Computed properties of TiTaIn2 (P4/mmm)

The starting structure is a guess, made by putting other elements into a known structure and scaling its cell.

How was it computed?
r2SCAN: meta-GGA DFT (our DFT code), gave the structure
HSE06: hybrid DFT (our DFT code), relaxed for itself
PBEsol: plane-wave DFT (our DFT code), relaxed for itself
PBEsol+SOC: plane-wave DFT (VASP), at the r2SCAN geometry

Computing times, on virtual CPUs of a shared AMD EPYC server
Method | k-points | One run
r2SCAN (our DFT code) | 13×13×5 | 30 s on 1 CPU
r2SCAN (VASP) | 13×13×5 | not given
PBEsol (our DFT code) | 13×13×5 | 17 s on 1 CPU
PBEsol+SOC (VASP) | 13×13×5 | not given
SCAN+rVV10 (VASP) | 13×13×5 | not given
r2SCAN+rVV10 (our DFT code) | 13×13×5 | 25 s on 1 CPU
HSE06 (our DFT code) | 11×11×4 | 38 s on 4 CPUs
HISS (our DFT code) | 11×11×4 | 27 s on 4 CPUs
PBEsol+DMFT (w2dynamics) | 18×18×6 | not given
One run is the wall time to compute the 4-atom cell from scratch, at fixed geometry with those k-points, plus any analysis of its bands, orbitals and charges, which differs between methods. DMFT's k-points and times are for primitive cells, which can have fewer atoms, and one run covers its bands and all the iterations of its loop.

HSE06 tends to make a metal's bands too wide and its moments too large, so a GGA is often nearer to measurement. The density of states is a broadened average over interpolated bands, and can be 20% or more from the value at the Fermi level itself.

What does the calculation predict?
Property | Method and value
Formation energy (eV/atom) | r2SCAN gives −0.063, HSE06 gives −0.061, PBEsol gives −0.023
Volume per atom (Å³) | r2SCAN gives 19.10, HSE06 gives 19.08, PBEsol gives 18.65
Bulk modulus (GPa) | PBEsol gives 129
Density of states at E_F (states/eV per atom) | r2SCAN gives 0.56, HSE06 gives 0.39, PBEsol gives 0.62, PBEsol+SOC gives 0.63
Shear modulus (GPa) | PBEsol gives 59
Debye temperature from elasticity (K) | PBEsol gives 302
Highest phonon at Γ (cm⁻¹) | HSE06 gives 221, PBEsol gives 227

It has no band gap in r2SCAN, and the states at the Fermi level are mainly Ti d and Ta d. It has none in HSE06 or HISS either. Dynamical mean-field theory (PBEsol+DMFT in w2dynamics; U = 3.7 eV and J = 0.57 eV on Ti d) describes the paramagnet at 600 K. Such results depend on U and J. The paramagnet is a Fermi liquid. It has a mass enhancement of 1.3 and no large unscreened d moment.

What is known of its stability?
At 0 K, PBEsol finds no imaginary vibration at the zone centre.

Where are the atoms?
The crystal is tetragonal, P4/mmm (No. 123), with a = 2.948 Å, c = 8.795 Å. Its sites are Ti 1a (0, 0, 0); In 2h (1/2, 1/2, 0.247); Ta 1b (0, 0, 1/2).